Relaxed structures: I4/mmm Gd2BiO2(001) on Pnnm OsSb2(010)

9 cells of Gd2BiO2(001) on 7 of OsSb2(010), with [010] along [10-3]; the film is strained by +1.9% and −2.8% in the plane and +0.4% along its normal. The learned potential PET-MAD placed the film on the substrate, for up to three pairs of terminations. DFT then relaxed up to 6 Å on each side of the interface, with the rest of the substrate held and the rest of the film rigid, and the same atoms of each slab alone.

The interface (18 Bi, 36 Gd, 36 O, 49 Os and 98 Sb atoms), relaxed in r2SCAN+rVV10:
237
Lattice="-9.6767 5.95 0 -3.2256 -11.9001 0 0 0 50.4" pbc="T T F"
Sb -8.068 -7.752 7.317
Sb -4.842 -7.752 7.317
Sb -11.293 -1.802 7.317
Sb -8.068 -1.802 7.317
Sb -4.842 -1.802 7.317
Sb -1.617 -1.802 7.317
Sb -8.068 4.148 7.317
Os -9.679 -6.036 8.553
Os -6.453 -6.036 8.553
Os -3.227 -6.036 8.553
Os -9.679 -0.086 8.553
Os -6.453 -0.086 8.553
Os -3.227 -0.086 8.553
Os -9.679 5.864 8.553
Sb -4.84 -9.999 9.272
Sb -11.291 -4.049 9.272
Sb -8.066 -4.049 9.272
Sb -4.84 -4.049 9.272
Sb -1.615 -4.049 9.272
Sb -8.066 1.901 9.272
Sb -4.84 1.901 9.272
Sb -9.679 -7.05 10.848
Sb -6.453 -7.05 10.848
Sb -3.228 -7.05 10.848
Sb -9.679 -1.1 10.848
Sb -6.453 -1.1 10.848
Sb -3.228 -1.1 10.848
Sb -9.679 4.85 10.848
Os -4.841 -8.943 11.752
Os -11.293 -2.993 11.752
Os -8.067 -2.993 11.752
Os -4.841 -2.993 11.752
Os -1.616 -2.993 11.752
Os -8.067 2.957 11.752
Os -4.841 2.957 11.752
Sb -3.226 -10.821 12.705
Sb -9.677 -4.871 12.705
Sb -6.451 -4.871 12.705
Sb -3.226 -4.871 12.705
Sb -9.677 1.079 12.705
Sb -6.451 1.079 12.705
Sb -3.226 1.079 12.705
Sb -8.064 -7.846 14.16
Sb -4.838 -7.846 14.16
Sb -11.29 -1.896 14.16
Sb -8.064 -1.896 14.16
Sb -4.838 -1.896 14.16
Sb -1.613 -1.896 14.16
Sb -8.064 4.054 14.16
Os -9.677 -5.95 15.109
Os -6.451 -5.95 15.109
Os -3.226 -5.95 15.109
Os -9.677 0 15.109
Os -6.451 0 15.109
Os -3.226 0 15.109
Os 0 0 15.109
Sb -4.838 -10.004 16.057
Sb -11.29 -4.054 16.057
Sb -8.064 -4.054 16.057
Sb -4.838 -4.054 16.057
Sb -1.613 -4.054 16.057
Sb -8.064 1.896 16.057
Sb -4.838 1.896 16.057
Sb -9.677 -7.029 17.512
Sb -6.451 -7.029 17.512
Sb -3.226 -7.029 17.512
Sb -9.677 -1.079 17.512
Sb -6.451 -1.079 17.512
Sb -3.226 -1.079 17.512
Sb -9.677 4.871 17.512
Os -4.838 -8.925 18.46
Os -11.29 -2.975 18.46
Os -8.064 -2.975 18.46
Os -4.838 -2.975 18.46
Os -1.613 -2.975 18.46
Os -8.064 2.975 18.46
Os -4.838 2.975 18.46
Sb -3.226 -10.821 19.408
Sb -9.677 -4.871 19.408
Sb -6.451 -4.871 19.408
Sb -3.226 -4.871 19.408
Sb -9.677 1.079 19.408
Sb -6.451 1.079 19.408
Sb -3.226 1.079 19.408
Sb -8.064 -7.846 20.863
Sb -4.838 -7.846 20.863
Sb -11.29 -1.896 20.863
Sb -8.064 -1.896 20.863
Sb -4.838 -1.896 20.863
Sb -1.613 -1.896 20.863
Sb -8.064 4.054 20.863
Os -9.677 -5.95 21.812
Os -6.451 -5.95 21.812
Os -3.226 -5.95 21.812
Os -9.677 0 21.812
Os -6.451 0 21.812
Os -3.226 0 21.812
Os 0 0 21.812
Sb -4.838 -10.004 22.76
Sb -11.29 -4.054 22.76
Sb -8.064 -4.054 22.76
Sb -4.838 -4.054 22.76
Sb -1.613 -4.054 22.76
Sb -8.064 1.896 22.76
Sb -4.838 1.896 22.76
Sb -9.677 -7.029 24.215
Sb -6.451 -7.029 24.215
Sb -3.226 -7.029 24.215
Sb -9.677 -1.079 24.215
Sb -6.451 -1.079 24.215
Sb -3.226 -1.079 24.215
Sb -9.677 4.871 24.215
Os -4.877 -8.938 25.138
Os -8.033 -2.982 25.129
Os -8.057 3.001 25.132
Os -8.053 -8.922 25.182
Os -4.841 -2.955 25.19
Os -1.61 -2.998 25.202
Os -11.294 -2.916 25.18
Sb -3.229 -10.785 26.074
Sb -6.453 -4.856 26.138
Sb -3.253 -4.866 26.109
Sb -9.684 -4.835 26.052
Sb -9.631 1.083 26.102
Sb -6.432 1.103 26.116
Sb -3.225 1.054 26.133
Sb -8.08 4.237 27.406
Sb -4.982 -7.852 27.48
Sb -7.961 -1.903 27.476
Sb -4.82 -1.793 27.608
Sb -11.303 -1.61 27.645
Sb -8.053 -7.853 27.653
Sb -1.614 -2.065 27.776
Os -9.628 -5.896 28.373
Os -3.73 -5.91 28.424
Os -0.12 0.032 28.425
Os -9.197 0.065 28.417
Os -3.069 0.015 28.531
Os -6.476 0.084 28.521
Os -6.527 -5.837 28.574
Sb -4.767 -9.9 29.338
Sb -11.302 -4.039 29.286
Sb -8.201 -3.934 29.317
Sb -7.996 2.236 29.274
Sb -1.604 -4.775 29.432
Sb -4.872 -3.892 29.554
Sb -4.807 1.79 29.562
Gd -4.891 -1.081 31.719
Gd -9.137 -7.768 31.758
Gd -3.8 -6.335 31.752
Gd -12.42 -5.666 31.78
Gd -10.178 -2.482 31.821
Gd -1.645 -3.053 31.865
Gd -8.1 0.827 31.855
Gd -5.998 -9.72 32.028
Gd -6.969 -4.437 31.961
O -2.173 -7.376 32.836
O -10.771 -6.729 32.826
O -4.864 -8.008 32.883
O -8.092 -6.111 32.884
O -2.722 -4.722 32.899
O -11.304 -4.074 32.912
O -5.933 -2.72 32.914
O -3.278 -2.065 32.924
O -0.546 -1.399 32.856
O -9.166 -0.808 32.901
O -7.007 2.522 32.877
O -4.31 -10.694 33.041
O -5.344 -5.42 33.044
O -8.63 -3.441 33.046
O -6.469 -0.138 32.952
O -3.833 0.498 32.963
O -9.713 1.876 32.984
O -7.612 -8.683 33.073
Gd -8.61 3.545 34.047
Gd -3.231 -8.989 34.079
Gd -6.468 -7.051 34.149
Gd -9.717 -5.125 34.09
Gd -4.31 -3.711 34.105
Gd -7.542 -1.766 34.132
Gd -2.178 -0.469 34.121
Gd -10.797 0.202 34.065
Gd -5.449 1.513 34.134
Bi -5.939 -9.702 36.323
Bi -9.165 -7.719 36.323
Bi -3.789 -6.396 36.323
Bi -12.39 -5.735 36.323
Bi -7.014 -4.413 36.323
Bi -1.639 -3.091 36.323
Bi -10.24 -2.43 36.323
Bi -4.864 -1.108 36.323
Bi -8.09 0.876 36.323
Gd -3.257 -9.036 38.526
Gd -6.483 -7.052 38.526
Gd -9.708 -5.069 38.526
Gd -4.332 -3.747 38.526
Gd -7.558 -1.763 38.526
Gd -2.182 -0.441 38.526
Gd -10.784 0.22 38.526
Gd -5.407 1.542 38.526
Gd -8.633 3.525 38.526
O -4.33 -10.69 39.577
O -7.556 -8.706 39.577
O -2.179 -7.384 39.577
O -10.781 -6.723 39.577
O -5.405 -5.401 39.577
O -8.631 -3.417 39.577
O -3.255 -2.095 39.577
O -6.48 -0.112 39.577
O -9.706 1.872 39.577
O -4.868 -8.044 39.651
O -8.094 -6.061 39.651
O -2.718 -4.738 39.651
O -11.319 -4.077 39.651
O -5.944 -2.755 39.651
O -0.567 -1.433 39.651
O -9.169 -0.771 39.651
O -3.793 0.551 39.651
O -7.019 2.534 39.651
Gd -5.944 -9.697 40.725
Gd -9.169 -7.714 40.725
Gd -3.793 -6.392 40.725
Gd -12.395 -5.731 40.725
Gd -7.019 -4.409 40.725
Gd -1.643 -3.086 40.725
Gd -10.245 -2.425 40.725
Gd -4.869 -1.103 40.725
Gd -8.094 0.881 40.725
Bi -3.261 -9.027 43.191
Bi -6.486 -7.044 43.191
Bi -9.712 -5.061 43.191
Bi -4.336 -3.738 43.191
Bi -7.562 -1.755 43.191
Bi -2.186 -0.433 43.191
Bi -10.787 0.228 43.191
Bi -5.411 1.551 43.191
Bi -8.637 3.534 43.191

The strained slab of I4/mmm Gd2BiO2(001) alone (18 Bi, 36 Gd and 36 O atoms), relaxed in r2SCAN+rVV10:
90
Lattice="-9.6767 5.95 0 -3.2256 -11.9001 0 0 0 25.6" pbc="T T F"
Gd -5.813 -9.988 7.11
Gd -9.039 -8.005 7.11
Gd -3.663 -6.683 7.11
Gd -12.265 -6.022 7.11
Gd -6.889 -4.699 7.11
Gd -1.513 -3.377 7.11
Gd -10.114 -2.716 7.11
Gd -4.738 -1.394 7.11
Gd -7.964 0.59 7.11
O -4.738 -8.335 8.101
O -7.964 -6.352 8.101
O -2.588 -5.03 8.101
O -11.19 -4.369 8.101
O -5.814 -3.047 8.101
O -9.039 -1.063 8.101
O -3.663 0.259 8.101
O -6.889 2.242 8.101
O -10.114 4.226 8.101
O -4.201 -10.98 8.195
O -7.426 -8.997 8.195
O -10.652 -7.013 8.195
O -5.276 -5.691 8.195
O -8.502 -3.708 8.195
O -3.126 -2.386 8.195
O -11.727 -1.724 8.195
O -6.351 -0.402 8.195
O -9.577 1.581 8.195
Gd -3.126 -9.327 9.386
Gd -6.351 -7.344 9.386
Gd -9.577 -5.361 9.386
Gd -4.201 -4.038 9.386
Gd -7.426 -2.055 9.386
Gd -2.05 -0.733 9.386
Gd -10.652 -0.072 9.386
Gd -5.276 1.25 9.386
Gd -8.502 3.234 9.386
Bi -5.815 -9.989 11.488
Bi -9.04 -8.005 11.488
Bi -3.664 -6.683 11.488
Bi -12.266 -6.022 11.488
Bi -6.89 -4.7 11.488
Bi -1.514 -3.378 11.488
Bi -10.116 -2.717 11.488
Bi -4.74 -1.394 11.488
Bi -7.965 0.589 11.488
Gd -3.133 -9.322 13.691
Gd -6.358 -7.339 13.691
Gd -9.584 -5.356 13.691
Gd -4.208 -4.034 13.691
Gd -7.433 -2.05 13.691
Gd -2.057 -0.728 13.691
Gd -10.659 -0.067 13.691
Gd -5.283 1.256 13.691
Gd -8.508 3.239 13.691
O -4.205 -10.976 14.742
O -7.431 -8.993 14.742
O -10.657 -7.009 14.742
O -5.281 -5.687 14.742
O -8.506 -3.704 14.742
O -3.13 -2.382 14.742
O -11.732 -1.721 14.742
O -6.356 -0.398 14.742
O -9.581 1.585 14.742
O -4.744 -8.331 14.816
O -7.969 -6.347 14.816
O -2.593 -5.025 14.816
O -11.195 -4.364 14.816
O -5.819 -3.042 14.816
O -9.045 -1.058 14.816
O -3.669 0.264 14.816
O -6.894 2.247 14.816
O -10.12 4.231 14.816
Gd -5.819 -9.984 15.89
Gd -9.045 -8.001 15.89
Gd -3.669 -6.678 15.89
Gd -12.27 -6.017 15.89
Gd -6.894 -4.695 15.89
Gd -1.518 -3.373 15.89
Gd -10.12 -2.712 15.89
Gd -4.744 -1.39 15.89
Gd -7.97 0.594 15.89
Bi -3.136 -9.314 18.357
Bi -6.362 -7.331 18.357
Bi -9.587 -5.347 18.357
Bi -4.211 -4.025 18.357
Bi -7.437 -2.042 18.357
Bi -2.061 -0.719 18.357
Bi -10.663 -0.058 18.357
Bi -5.287 1.264 18.357
Bi -8.512 3.247 18.357

The interface (18 Bi, 36 Gd, 36 O, 49 Os and 98 Sb atoms), relaxed in r2SCAN+rVV10:
237
Lattice="-9.6767 5.95 0 -3.2256 -11.9001 0 0 0 48" pbc="T T F"
Sb -8.068 -7.752 6.515
Sb -4.842 -7.752 6.515
Sb -11.293 -1.802 6.515
Sb -8.068 -1.802 6.515
Sb -4.842 -1.802 6.515
Sb -1.617 -1.802 6.515
Sb -8.068 4.148 6.515
Os -9.679 -6.036 7.751
Os -6.453 -6.036 7.751
Os -3.227 -6.036 7.751
Os -9.679 -0.086 7.751
Os -6.453 -0.086 7.751
Os -3.227 -0.086 7.751
Os -9.679 5.864 7.751
Sb -4.84 -9.999 8.47
Sb -11.291 -4.049 8.47
Sb -8.066 -4.049 8.47
Sb -4.84 -4.049 8.47
Sb -1.615 -4.049 8.47
Sb -8.066 1.901 8.47
Sb -4.84 1.901 8.47
Sb -9.679 -7.05 10.046
Sb -6.453 -7.05 10.046
Sb -3.228 -7.05 10.046
Sb -9.679 -1.1 10.046
Sb -6.453 -1.1 10.046
Sb -3.228 -1.1 10.046
Sb -9.679 4.85 10.046
Os -4.841 -8.943 10.95
Os -11.293 -2.993 10.95
Os -8.067 -2.993 10.95
Os -4.841 -2.993 10.95
Os -1.616 -2.993 10.95
Os -8.067 2.957 10.95
Os -4.841 2.957 10.95
Sb -3.226 -10.821 11.903
Sb -9.677 -4.871 11.903
Sb -6.451 -4.871 11.903
Sb -3.226 -4.871 11.903
Sb -9.677 1.079 11.903
Sb -6.451 1.079 11.903
Sb -3.226 1.079 11.903
Sb -8.064 -7.846 13.358
Sb -4.838 -7.846 13.358
Sb -11.29 -1.896 13.358
Sb -8.064 -1.896 13.358
Sb -4.838 -1.896 13.358
Sb -1.613 -1.896 13.358
Sb -8.064 4.054 13.358
Os -9.677 -5.95 14.306
Os -6.451 -5.95 14.306
Os -3.226 -5.95 14.306
Os -9.677 0 14.306
Os -6.451 0 14.306
Os -3.226 0 14.306
Os 0 0 14.306
Sb -4.838 -10.004 15.255
Sb -11.29 -4.054 15.255
Sb -8.064 -4.054 15.255
Sb -4.838 -4.054 15.255
Sb -1.613 -4.054 15.255
Sb -8.064 1.896 15.255
Sb -4.838 1.896 15.255
Sb -9.677 -7.029 16.71
Sb -6.451 -7.029 16.71
Sb -3.226 -7.029 16.71
Sb -9.677 -1.079 16.71
Sb -6.451 -1.079 16.71
Sb -3.226 -1.079 16.71
Sb -9.677 4.871 16.71
Os -4.838 -8.925 17.658
Os -11.29 -2.975 17.658
Os -8.064 -2.975 17.658
Os -4.838 -2.975 17.658
Os -1.613 -2.975 17.658
Os -8.064 2.975 17.658
Os -4.838 2.975 17.658
Sb -3.226 -10.821 18.606
Sb -9.677 -4.871 18.606
Sb -6.451 -4.871 18.606
Sb -3.226 -4.871 18.606
Sb -9.677 1.079 18.606
Sb -6.451 1.079 18.606
Sb -3.226 1.079 18.606
Sb -8.064 -7.846 20.061
Sb -4.838 -7.846 20.061
Sb -11.29 -1.896 20.061
Sb -8.064 -1.896 20.061
Sb -4.838 -1.896 20.061
Sb -1.613 -1.896 20.061
Sb -8.064 4.054 20.061
Os -9.677 -5.95 21.01
Os -6.451 -5.95 21.01
Os -3.226 -5.95 21.01
Os -9.677 0 21.01
Os -6.451 0 21.01
Os -3.226 0 21.01
Os 0 0 21.01
Sb -4.838 -10.004 21.958
Sb -11.29 -4.054 21.958
Sb -8.064 -4.054 21.958
Sb -4.838 -4.054 21.958
Sb -1.613 -4.054 21.958
Sb -8.064 1.896 21.958
Sb -4.838 1.896 21.958
Sb -9.677 -7.029 23.413
Sb -6.451 -7.029 23.413
Sb -3.226 -7.029 23.413
Sb -9.677 -1.079 23.413
Sb -6.451 -1.079 23.413
Sb -3.226 -1.079 23.413
Sb -9.677 4.871 23.413
Os -4.841 -8.907 24.332
Os -11.285 -2.992 24.381
Os -8.061 -2.963 24.364
Os -4.842 -2.976 24.362
Os -1.617 -2.976 24.362
Os -8.066 2.999 24.387
Os -4.848 2.978 24.354
Sb -3.288 -10.823 25.286
Sb -9.619 -4.876 25.3
Sb -6.438 -4.86 25.335
Sb -3.222 -4.856 25.3
Sb -9.69 1.09 25.318
Sb -6.45 1.081 25.297
Sb -3.245 1.092 25.283
Sb -4.82 -7.785 26.695
Sb -11.293 -1.829 26.744
Sb -8.062 4.321 26.746
Sb -8.031 -7.865 26.769
Sb -1.709 -1.952 26.802
Sb -8.08 -1.894 26.784
Sb -4.822 -1.904 26.774
Os -3.308 0.083 27.643
Os -9.41 -5.893 27.698
Os -6.389 -5.946 27.712
Os -3.198 -5.907 27.668
Os -9.701 0.044 27.74
Os -6.456 -0.035 27.686
Os -0.289 0.012 27.673
Sb -11.31 -4.228 28.257
Sb -8.042 1.942 28.288
Sb -4.94 -9.898 28.568
Sb -4.897 1.893 28.733
Sb -4.812 -4.054 28.759
Sb -7.947 -3.997 28.759
Sb -1.617 -4.034 28.802
Bi -6.37 -7.466 30.142
Bi -6.449 -1.402 30.155
Bi -3.354 -6.612 30.269
Bi -9.897 5.098 30.305
Bi -9.391 -6.401 30.441
Bi -3.318 -0.356 30.377
Bi -9.587 -0.683 30.56
Bi -11.835 -3.67 30.978
Bi -7.681 2.608 31.005
Gd -8.144 -8.654 32.836
Gd -5.938 -5.437 32.827
Gd -4.868 -10.664 32.896
Gd -9.225 -3.345 32.902
Gd -3.859 -2.006 32.901
Gd -10.232 1.889 32.913
Gd -11.352 -6.656 33.002
Gd -7.08 -0.052 32.982
Gd -2.676 -7.345 33.125
O -7.037 -7.02 33.921
O -7.55 -4.386 33.934
O -4.907 -3.727 33.852
O -6.511 -9.651 33.984
O -10.252 -5.003 34.041
O -2.227 -3.037 33.972
O -8.112 -1.731 34.013
O -2.744 -0.396 33.978
O -5.952 1.597 33.985
O -9.212 3.561 34.041
O -3.309 -11.63 34.13
O -3.83 -9.007 34.053
O -9.695 -7.673 34.092
O -4.39 -6.335 34.105
O -1.642 -5.651 34.086
O -5.428 -1.061 34.097
O -8.67 0.943 34.144
O -10.739 -2.396 34.217
Gd -6.499 -2.76 35.144
Gd -5.469 -8.021 35.187
Gd -8.616 -6.006 35.159
Gd -3.305 -4.648 35.176
Gd -1.16 -1.409 35.196
Gd -4.343 0.619 35.178
Gd -7.561 2.596 35.218
Gd -11.882 -4.055 35.263
Gd -9.692 -0.717 35.279
Bi -4.889 -10.644 37.356
Bi -8.115 -8.661 37.356
Bi -2.739 -7.338 37.356
Bi -11.34 -6.677 37.356
Bi -5.964 -5.355 37.356
Bi -9.19 -3.372 37.356
Bi -3.814 -2.049 37.356
Bi -7.04 -0.066 37.356
Bi -10.265 1.917 37.356
Gd -5.426 -7.995 39.411
Gd -8.652 -6.012 39.411
Gd -3.276 -4.69 39.411
Gd -11.877 -4.029 39.411
Gd -6.502 -2.706 39.411
Gd -1.125 -1.384 39.411
Gd -9.727 -0.723 39.411
Gd -4.351 0.599 39.411
Gd -7.577 2.583 39.411
O -3.273 -11.628 40.595
O -6.499 -9.645 40.595
O -9.724 -7.661 40.595
O -4.348 -6.339 40.595
O -7.574 -4.356 40.595
O -2.198 -3.034 40.595
O -10.8 -2.373 40.595
O -5.424 -1.05 40.595
O -8.649 0.933 40.595
O -3.811 -8.987 40.68
O -7.037 -7.003 40.68
O -1.661 -5.681 40.68
O -10.262 -5.02 40.68
O -4.886 -3.698 40.68
O -8.112 -1.714 40.68
O -2.736 -0.392 40.68
O -5.961 1.591 40.68
O -9.187 3.574 40.68
Gd -4.886 -10.637 41.602
Gd -8.112 -8.654 41.602
Gd -2.736 -7.332 41.602
Gd -11.337 -6.671 41.602
Gd -5.961 -5.348 41.602
Gd -9.187 -3.365 41.602
Gd -3.811 -2.043 41.602
Gd -7.037 -0.059 41.602
Gd -10.262 1.924 41.602

The strained slab of I4/mmm Gd2BiO2(001) alone (18 Bi, 36 Gd and 36 O atoms), relaxed in r2SCAN+rVV10:
90
Lattice="-9.6767 5.95 0 -3.2256 -11.9001 0 0 0 25.6" pbc="T T F"
Bi -3.048 -7.565 6.644
Bi -6.674 -2.03 7.414
Bi -8.649 -6.552 7.458
Bi -0.739 -1.038 7.537
Bi -11.802 -4.371 7.63
Bi -4.823 0.526 7.559
Bi -7.32 2.732 7.572
Bi -5.891 -8.224 7.66
Bi -9.631 -0.781 7.677
Gd -6.068 -5.467 9.916
Gd -3.873 -1.922 9.904
Gd -10.16 1.937 9.933
Gd -4.899 -10.682 9.982
Gd -2.72 -7.439 9.968
Gd -11.347 -6.707 10.041
Gd -9.218 -3.361 9.978
Gd -8.166 -8.725 10.088
Gd -7.058 -0.056 10.08
O -4.903 -3.727 10.868
O -4.376 -6.363 11.044
O -1.683 -5.683 10.975
O -2.225 -3.048 10.975
O -3.818 -9.024 11.099
O -7.055 -7.026 11.14
O -10.263 -5.03 11.121
O -7.585 -4.399 11.105
O -2.774 -0.411 11.094
O -9.198 3.541 11.142
O -3.305 -11.664 11.231
O -6.5 -9.689 11.239
O -10.808 -2.412 11.198
O -8.134 -1.748 11.163
O -5.42 -1.084 11.221
O -8.693 0.937 11.23
O -5.991 1.556 11.239
O -9.743 -7.688 11.276
Gd -3.302 -4.683 12.099
Gd -5.417 -8.015 12.248
Gd -6.485 -2.776 12.204
Gd -1.173 -1.436 12.226
Gd -8.665 -6.017 12.285
Gd -11.892 -4.07 12.281
Gd -9.776 -0.729 12.251
Gd -4.347 0.573 12.327
Gd -7.604 2.573 12.348
Bi -4.902 -10.664 14.474
Bi -8.127 -8.681 14.474
Bi -2.752 -7.359 14.474
Bi -11.353 -6.697 14.474
Bi -5.977 -5.375 14.474
Bi -9.203 -3.392 14.474
Bi -3.827 -2.07 14.474
Bi -7.052 -0.086 14.474
Bi -10.278 1.897 14.474
Gd -5.439 -8.016 16.529
Gd -8.665 -6.032 16.529
Gd -3.289 -4.71 16.529
Gd -11.89 -4.049 16.529
Gd -6.514 -2.727 16.529
Gd -1.138 -1.405 16.529
Gd -9.74 -0.743 16.529
Gd -4.364 0.579 16.529
Gd -7.589 2.562 16.529
O -3.286 -11.648 17.713
O -6.511 -9.665 17.713
O -9.737 -7.682 17.713
O -4.361 -6.359 17.713
O -7.587 -4.376 17.713
O -2.211 -3.054 17.713
O -10.812 -2.393 17.713
O -5.436 -1.07 17.713
O -8.662 0.913 17.713
O -3.824 -9.007 17.798
O -7.049 -7.024 17.798
O -1.673 -5.702 17.798
O -10.275 -5.04 17.798
O -4.899 -3.718 17.798
O -8.124 -1.735 17.798
O -2.748 -0.413 17.798
O -5.974 1.571 17.798
O -9.2 3.554 17.798
Gd -4.899 -10.658 18.72
Gd -8.124 -8.674 18.72
Gd -2.748 -7.352 18.72
Gd -11.35 -6.691 18.72
Gd -5.974 -5.369 18.72
Gd -9.2 -3.385 18.72
Gd -3.824 -2.063 18.72
Gd -7.049 -0.08 18.72
Gd -10.275 1.904 18.72
